Relaxed structures from a DFT study of La in place of Hf at the 180° domain wall on (100) in polar orthorhombic (Pca21) HfO2

They can include metastable forms and reference structures, such as a clean host or a free molecule. Learned potentials proposed many of the starting structures, and made any amorphous part.

The defect with the wall at one place (Hf63LaO128, charge -1), relaxed in r2SCAN+rVV10:
192
Lattice="5.0433 5.0175 0 -5.0433 5.0175 0 -0.0796 -0.0986 41.7542" pbc="T T T"
Hf -4.949 4.924 0.16
Hf 0.094 4.924 0.16
O -2.797 5.77 0.603
O 2.247 5.77 0.603
O -1.249 3.4 1.253
O -1.249 8.417 1.252
O 1.271 3.592 1.356
O 1.271 8.609 1.356
O -0.481 0.782 1.936
O -0.481 5.799 1.936
Hf -2.417 4.885 2.426
Hf 2.627 4.885 2.426
Hf 0.056 2.562 2.763
Hf 0.056 7.58 2.763
O -3.095 6.624 3.225
O 1.948 6.624 3.225
O -1.183 3.942 3.838
O 3.86 3.942 3.838
O -3.711 3.924 3.96
O 1.332 3.924 3.96
O -0.609 1.586 4.508
O -0.609 6.604 4.508
Hf -2.456 2.562 5.024
Hf -2.456 7.579 5.024
Hf 0.067 4.888 5.369
Hf 0.067 9.905 5.369
O -3.135 5.865 5.856
O 1.908 5.865 5.856
O -1.199 3.516 6.423
O -1.198 8.533 6.422
O 1.324 3.523 6.567
O 1.324 8.54 6.567
O -0.619 0.851 7.11
O -0.62 5.868 7.11
Hf -2.463 4.894 7.636
Hf 2.58 4.895 7.636
Hf 0.055 2.564 7.977
Hf 0.055 7.581 7.976
O -3.147 6.607 8.467
O 1.897 6.608 8.467
O -1.206 3.94 9.023
O 3.838 3.94 9.021
O -3.728 3.936 9.171
O 1.315 3.935 9.172
O -0.632 1.59 9.713
O -0.632 6.606 9.711
Hf -2.472 2.57 10.246
Hf 2.571 2.569 10.245
Hf 0.049 4.899 10.587
Hf 0.049 9.918 10.585
O -3.156 5.875 11.073
O 1.888 5.874 11.071
O -1.213 3.527 11.629
O -1.213 8.548 11.62
O 1.307 3.53 11.778
O 1.308 8.549 11.774
O -0.637 0.865 12.318
O -0.639 5.882 12.314
Hf -2.48 4.903 12.856
Hf 2.564 4.902 12.854
Hf 0.043 2.569 13.2
Hf 0.043 7.591 13.193
O -3.16 6.618 13.675
O 1.887 6.621 13.674
O -1.219 3.945 14.236
O 3.827 3.945 14.213
O 1.301 3.947 14.382
O -3.744 3.956 14.374
O -0.642 1.599 14.939
O -0.639 6.602 14.917
Hf -2.489 2.577 15.46
Hf 2.57 2.585 15.459
Hf -4.998 4.918 15.818
Hf 0.039 4.902 15.809
O -3.161 5.899 16.294
O 1.88 5.873 16.28
O -1.206 8.564 16.788
O -1.226 3.528 16.851
O 1.303 8.535 16.939
O 1.308 3.52 16.988
O -0.646 5.876 17.539
O -0.58 0.838 17.628
Hf -2.523 4.908 18.068
Hf 2.568 4.865 18.066
Hf 0.02 2.652 18.445
Hf 0.117 7.536 18.398
O 2.007 6.6 18.879
O -3.225 6.564 19.028
O 3.736 3.731 19.338
O -3.688 3.867 19.473
O -1.254 4.098 19.463
O 1.276 4.016 19.594
O -0.559 1.992 20.259
O -0.318 6.707 20.273
Hf -2.494 2.568 20.703
Hf -2.411 7.574 20.719
La -5.004 4.995 20.958
Hf -0.018 4.848 21.051
O -2.379 5.737 21.52
O 2.475 5.718 21.454
O 1.227 3.322 22.135
O -1.274 3.571 22.25
O 1.304 8.281 22.268
O -1.336 8.522 22.313
O 0.351 5.709 22.917
O 0.515 0.762 23.079
Hf 2.371 4.841 23.312
Hf -2.624 4.844 23.362
Hf -0.076 2.538 23.686
Hf -0.076 7.546 23.675
O 3.065 6.573 24.144
O -1.972 6.57 24.217
O -3.862 3.907 24.814
O 1.178 3.908 24.764
O -1.347 3.88 24.915
O 3.697 3.893 24.907
O 0.549 1.609 25.542
O 0.592 6.567 25.466
Hf -2.613 2.517 25.935
Hf 2.433 2.526 25.941
Hf -0.091 4.853 26.285
Hf -0.088 9.877 26.276
O -1.93 5.834 26.826
O 3.098 5.826 26.813
O 1.175 3.5 27.377
O 1.176 8.497 27.377
O -1.352 3.482 27.519
O -1.35 8.504 27.519
O 0.583 0.803 28.09
O 0.582 5.833 28.075
Hf 2.429 4.862 28.549
Hf -2.614 4.858 28.55
Hf -0.088 2.529 28.887
Hf -0.089 7.551 28.89
O -1.936 6.57 29.433
O 3.109 6.572 29.43
O -3.876 3.901 29.981
O 1.167 3.901 29.976
O -1.355 3.905 30.123
O 3.687 3.906 30.124
O 0.582 1.561 30.683
O 0.586 6.575 30.68
Hf -2.617 2.532 31.159
Hf 2.425 2.532 31.158
Hf -0.096 4.862 31.498
Hf -0.095 9.88 31.499
O -1.938 5.842 32.038
O 3.105 5.842 32.038
O 1.161 3.497 32.581
O 1.161 8.513 32.581
O -1.362 3.49 32.727
O -1.362 8.508 32.728
O 0.577 0.823 33.286
O 0.577 5.841 33.285
Hf -2.623 4.868 33.768
Hf 2.42 4.868 33.768
Hf -0.104 2.537 34.109
Hf -0.104 7.555 34.109
O -1.948 6.58 34.642
O 3.095 6.58 34.642
O -3.891 3.908 35.185
O 1.152 3.908 35.184
O -1.369 3.916 35.328
O 3.674 3.916 35.328
O 0.567 1.567 35.896
O 0.567 6.584 35.896
Hf -2.634 2.543 36.376
Hf 2.409 2.543 36.376
Hf -0.111 4.869 36.721
Hf -0.11 9.886 36.721
O -1.958 5.845 37.244
O 3.085 5.845 37.244
O 1.144 3.507 37.791
O 1.144 8.524 37.791
O -1.384 3.489 37.912
O -1.384 8.506 37.912
O 0.528 0.807 38.527
O 0.528 5.824 38.527
Hf -2.623 4.869 38.982
Hf 2.421 4.869 38.982
Hf -0.149 2.546 39.319
Hf -0.149 7.563 39.319
O -2.084 6.648 39.816
O 2.959 6.648 39.816
O -3.839 3.841 40.396
O 1.205 3.84 40.395
O -1.319 4.03 40.499
O 3.724 4.03 40.499
O 0.233 1.662 41.148
O 0.233 6.68 41.149
Hf -2.661 2.508 41.585
Hf 2.382 2.508 41.585

The defect with the wall at one place (Hf63LaO128, charge -1), relaxed in r2SCAN+rVV10:
192
Lattice="5.0433 5.0175 0 -5.0433 5.0175 0 -0.0796 -0.0986 41.7542" pbc="T T T"
Hf -4.948 4.928 0.158
Hf 0.095 4.928 0.158
O -2.795 5.774 0.602
O 2.248 5.774 0.602
O -1.246 3.403 1.251
O -1.246 8.42 1.25
O 1.274 3.595 1.354
O 1.274 8.613 1.354
O -0.478 0.785 1.935
O -0.478 5.802 1.935
Hf -2.412 4.886 2.425
Hf 2.631 4.886 2.425
Hf 0.061 2.564 2.762
Hf 0.061 7.582 2.762
O -3.089 6.625 3.224
O 1.954 6.625 3.224
O -1.176 3.942 3.837
O 3.867 3.942 3.836
O -3.704 3.924 3.958
O 1.34 3.924 3.958
O -0.6 1.586 4.507
O -0.6 6.603 4.506
Hf -2.447 2.561 5.023
Hf -2.447 7.578 5.023
Hf 0.077 4.887 5.368
Hf 0.077 9.905 5.368
O -3.123 5.864 5.855
O 1.92 5.864 5.855
O -1.186 3.513 6.42
O -1.186 8.531 6.419
O 1.336 3.521 6.565
O 1.336 8.538 6.565
O -0.607 0.848 7.109
O -0.607 5.865 7.108
Hf -2.449 4.89 7.634
Hf 2.594 4.89 7.634
Hf 0.071 2.56 7.975
Hf 0.071 7.577 7.975
O -3.131 6.602 8.466
O 1.913 6.603 8.466
O -1.189 3.935 9.021
O 3.855 3.935 9.018
O -3.711 3.93 9.17
O 1.332 3.929 9.171
O -0.614 1.584 9.711
O -0.614 6.6 9.71
Hf -2.453 2.563 10.245
Hf -2.453 7.58 10.245
Hf 0.069 4.893 10.586
Hf 0.069 9.912 10.584
O -3.135 5.868 11.073
O 1.908 5.868 11.071
O -1.191 3.518 11.627
O -1.19 8.539 11.618
O 1.33 3.523 11.779
O 1.331 8.542 11.774
O -0.616 0.857 12.315
O -0.618 5.873 12.313
Hf -2.456 4.892 12.857
Hf 2.589 4.892 12.855
Hf 0.067 2.559 13.199
Hf 0.069 7.58 13.193
O -3.139 6.604 13.678
O 1.91 6.608 13.677
O -1.192 3.936 14.237
O 3.854 3.934 14.213
O -3.715 3.939 14.379
O 1.328 3.932 14.386
O -0.62 1.585 14.93
O -0.616 6.588 14.913
Hf -2.461 2.565 15.465
Hf -2.447 7.585 15.462
Hf -4.97 4.906 15.817
Hf 0.067 4.893 15.809
O -3.136 5.884 16.303
O 1.9 5.869 16.283
O -1.175 8.544 16.787
O -1.192 3.512 16.857
O 1.341 3.52 16.997
O 1.332 8.527 16.961
O -0.633 5.873 17.527
O -0.59 0.846 17.582
Hf -2.475 4.891 18.085
Hf 2.601 4.861 18.067
Hf 0.056 2.625 18.445
Hf 0.12 7.527 18.402
O 1.925 6.528 18.919
O -3.218 6.53 19.015
O 3.794 3.772 19.343
O -3.632 3.82 19.5
O -1.173 4.101 19.488
O 1.337 3.921 19.638
O -0.688 1.842 20.146
O -0.449 6.662 20.263
Hf -2.477 2.574 20.719
Hf -2.374 7.574 20.734
La -4.953 4.981 20.997
Hf 0.097 4.871 21.074
O 2.07 5.785 21.539
O -2.762 5.815 21.595
O 1.332 3.447 22.236
O -1.162 3.507 22.154
O -1.231 8.431 22.265
O 1.405 8.446 22.329
O -0.356 5.74 22.983
O -0.535 0.819 23.15
Hf -2.38 4.856 23.359
Hf 2.596 4.879 23.369
Hf 0.143 2.581 23.711
Hf 0.11 7.575 23.688
O -2.761 6.702 24.116
O 2.178 6.698 24.134
O -1.265 3.759 24.858
O 3.763 3.799 24.877
O -3.789 4.119 24.851
O 1.257 4.117 24.86
O 0.322 1.732 25.637
O 0.213 6.733 25.622
Hf 2.391 2.553 25.967
Hf 2.345 7.576 25.959
Hf -0.108 4.878 26.304
Hf -0.101 9.917 26.275
O 2.987 5.818 26.746
O -2.065 5.79 26.757
O 1.169 3.488 27.415
O 1.154 8.503 27.406
O -1.366 3.519 27.517
O -1.362 8.547 27.523
O 0.524 0.798 28.11
O 0.532 5.822 28.1
Hf 2.407 4.876 28.549
Hf -2.645 4.872 28.553
Hf -0.11 2.55 28.888
Hf -0.114 7.571 28.891
O -1.973 6.596 29.407
O 3.071 6.599 29.41
O -3.895 3.918 29.988
O 1.151 3.923 29.987
O -1.374 3.921 30.124
O 3.669 3.92 30.126
O 0.557 1.581 30.686
O 0.556 6.597 30.685
Hf -2.637 2.546 31.157
Hf 2.405 2.547 31.157
Hf -0.11 4.875 31.5
Hf -0.111 9.894 31.502
O -1.959 5.854 32.03
O 3.085 5.853 32.031
O 1.148 3.507 32.584
O 1.148 8.525 32.584
O -1.376 3.503 32.727
O -1.376 8.521 32.728
O 0.561 0.833 33.287
O 0.561 5.851 33.286
Hf -2.635 4.88 33.767
Hf 2.407 4.88 33.768
Hf -0.115 2.55 34.11
Hf -0.115 7.568 34.109
O -1.96 6.592 34.639
O 3.083 6.592 34.639
O -3.9 3.92 35.185
O 1.143 3.92 35.185
O -1.378 3.927 35.328
O 3.665 3.927 35.328
O 0.557 1.578 35.896
O 0.557 6.595 35.896
Hf -2.642 2.552 36.375
Hf 2.402 2.552 36.375
Hf -0.117 4.878 36.721
Hf -0.117 9.896 36.721
O -1.965 5.854 37.242
O 3.079 5.854 37.242
O 1.139 3.515 37.791
O 1.139 8.533 37.791
O -1.389 3.497 37.911
O -1.389 8.514 37.911
O 0.525 0.814 38.526
O 0.525 5.832 38.526
Hf -2.626 4.876 38.981
Hf 2.417 4.876 38.981
Hf -0.152 2.553 39.319
Hf -0.152 7.571 39.319
O -2.086 6.654 39.814
O 2.958 6.654 39.814
O -3.839 3.845 40.394
O 1.204 3.845 40.394
O -1.32 4.037 40.498
O 3.723 4.037 40.498
O 0.232 1.667 41.147
O 0.232 6.684 41.147
Hf -2.66 2.512 41.585
Hf 2.383 2.512 41.585

The defect with the wall at one place (Hf63LaO128, charge -1), relaxed in r2SCAN+rVV10:
192
Lattice="5.0433 5.0175 0 -5.0433 5.0175 0 -0.0796 -0.0986 41.7542" pbc="T T T"
Hf -4.949 4.925 0.158
Hf 0.094 4.925 0.158
O -2.796 5.772 0.602
O 2.248 5.772 0.602
O -1.246 3.4 1.25
O -1.246 8.418 1.25
O 1.273 3.593 1.354
O 1.273 8.61 1.354
O -0.478 0.782 1.935
O -0.478 5.8 1.935
Hf -2.412 4.884 2.424
Hf 2.631 4.884 2.424
Hf 0.061 2.562 2.761
Hf 0.061 7.579 2.761
O -3.089 6.623 3.224
O 1.954 6.623 3.224
O -1.176 3.94 3.836
O 3.868 3.94 3.836
O -3.704 3.922 3.958
O 1.34 3.922 3.958
O -0.6 1.584 4.507
O -0.6 6.601 4.507
Hf -2.447 2.559 5.022
Hf -2.447 7.577 5.022
Hf 0.077 4.886 5.367
Hf 0.077 9.903 5.367
O -3.123 5.862 5.855
O 1.92 5.862 5.855
O -1.186 3.512 6.42
O -1.186 8.529 6.419
O 1.337 3.519 6.566
O 1.337 8.537 6.565
O -0.606 0.847 7.109
O -0.606 5.864 7.109
Hf -2.448 4.889 7.635
Hf 2.595 4.889 7.635
Hf 0.072 2.558 7.975
Hf 0.072 7.575 7.975
O -3.13 6.601 8.466
O 1.914 6.602 8.466
O -1.187 3.934 9.021
O 3.856 3.934 9.018
O -3.709 3.929 9.17
O 1.334 3.929 9.171
O -0.613 1.583 9.711
O -0.613 6.599 9.71
Hf -2.452 2.562 10.246
Hf -2.452 7.579 10.245
Hf 0.07 4.893 10.586
Hf 0.071 9.912 10.584
O -3.134 5.868 11.074
O 1.909 5.868 11.072
O -1.189 3.519 11.627
O -1.188 8.539 11.618
O 1.332 3.524 11.78
O 1.333 8.542 11.775
O -0.615 0.858 12.315
O -0.616 5.874 12.313
Hf -2.453 4.892 12.857
Hf 2.591 4.893 12.856
Hf 0.07 2.559 13.2
Hf 0.071 7.58 13.194
O -3.138 6.603 13.68
O 1.911 6.608 13.678
O -1.189 3.937 14.237
O 3.856 3.934 14.213
O -3.712 3.939 14.381
O 1.331 3.932 14.388
O -0.62 1.585 14.928
O -0.616 6.588 14.912
Hf -2.458 2.566 15.466
Hf -2.444 7.585 15.463
Hf -4.967 4.908 15.818
Hf 0.069 4.894 15.81
O -3.136 5.887 16.307
O 1.899 5.872 16.285
O -1.171 8.545 16.787
O -1.188 3.514 16.857
O 1.344 3.523 17.002
O 1.336 8.531 16.966
O -0.636 5.877 17.524
O -0.594 0.853 17.575
Hf -2.469 4.891 18.087
Hf 2.604 4.866 18.069
Hf 0.06 2.626 18.447
Hf 0.118 7.528 18.403
O 1.91 6.519 18.929
O -3.222 6.523 19.025
O 3.799 3.783 19.345
O -3.621 3.813 19.507
O -1.164 4.1 19.486
O 1.341 3.916 19.65
O -0.706 1.82 20.128
O -0.47 6.663 20.252
Hf -2.47 2.571 20.726
Hf -2.376 7.582 20.737
La -4.941 4.977 20.999
Hf 0.097 4.886 21.078
O 2.033 5.812 21.564
O -2.787 5.852 21.63
O -1.155 3.514 22.14
O 1.336 3.476 22.264
O -1.223 8.413 22.276
O 1.428 8.467 22.369
O -0.416 5.778 22.952
O -0.641 0.883 23.056
Hf -2.366 4.866 23.374
Hf 2.605 4.866 23.375
Hf 0.11 2.577 23.72
Hf 0.112 7.577 23.721
O -3.069 6.608 24.216
O 1.967 6.592 24.262
O -1.164 3.893 24.81
O 3.868 3.912 24.833
O -3.689 3.943 24.915
O 1.352 3.941 24.91
O -0.458 1.654 25.645
O -0.495 6.636 25.59
Hf -2.427 2.527 25.977
Hf -2.433 7.551 25.969
Hf -4.922 4.865 26.298
Hf 0.128 4.864 26.31
O -2.804 5.713 26.725
O 2.238 5.707 26.733
O 1.254 3.296 27.467
O -1.27 3.647 27.472
O 1.254 8.308 27.466
O -1.272 8.649 27.474
O 0.264 0.68 28.223
O 0.258 5.708 28.214
Hf 2.374 4.848 28.578
Hf -2.677 4.856 28.573
Hf -0.111 2.531 28.896
Hf -0.109 7.554 28.9
O -2.068 6.63 29.356
O 2.977 6.629 29.352
O -3.889 3.936 30.019
O 1.152 3.935 30.015
O -1.371 3.894 30.124
O 3.673 3.894 30.127
O 0.521 1.601 30.709
O 0.524 6.615 30.707
Hf -2.647 2.544 31.159
Hf 2.395 2.543 31.161
Hf -0.119 4.868 31.5
Hf -0.117 9.887 31.502
O -1.979 5.839 32.012
O 3.065 5.839 32.012
O 1.144 3.5 32.593
O 1.144 8.517 32.593
O -1.38 3.5 32.728
O -1.38 8.518 32.728
O 0.55 0.824 33.291
O 0.549 5.841 33.29
Hf -2.642 4.874 33.767
Hf 2.401 4.875 33.766
Hf -0.119 2.547 34.11
Hf -0.119 7.564 34.11
O -1.969 6.589 34.633
O 3.075 6.59 34.633
O -3.902 3.917 35.188
O 1.141 3.917 35.188
O -1.381 3.923 35.327
O 3.662 3.923 35.327
O 0.551 1.576 35.897
O 0.552 6.593 35.897
Hf -2.645 2.548 36.374
Hf 2.398 2.549 36.374
Hf -0.12 4.874 36.721
Hf -0.12 9.892 36.72
O -1.969 5.85 37.24
O 3.074 5.85 37.24
O 1.137 3.511 37.792
O 1.137 8.528 37.792
O -1.391 3.493 37.911
O -1.391 8.511 37.911
O 0.521 0.81 38.526
O 0.521 5.827 38.526
Hf -2.628 4.872 38.98
Hf 2.415 4.872 38.98
Hf -0.154 2.55 39.318
Hf -0.154 7.567 39.318
O -2.088 6.651 39.813
O 2.955 6.651 39.813
O -3.841 3.842 40.394
O 1.202 3.842 40.394
O -1.321 4.033 40.498
O 3.722 4.033 40.497
O 0.231 1.664 41.147
O 0.231 6.681 41.147
Hf -2.661 2.51 41.584
Hf 2.382 2.51 41.584
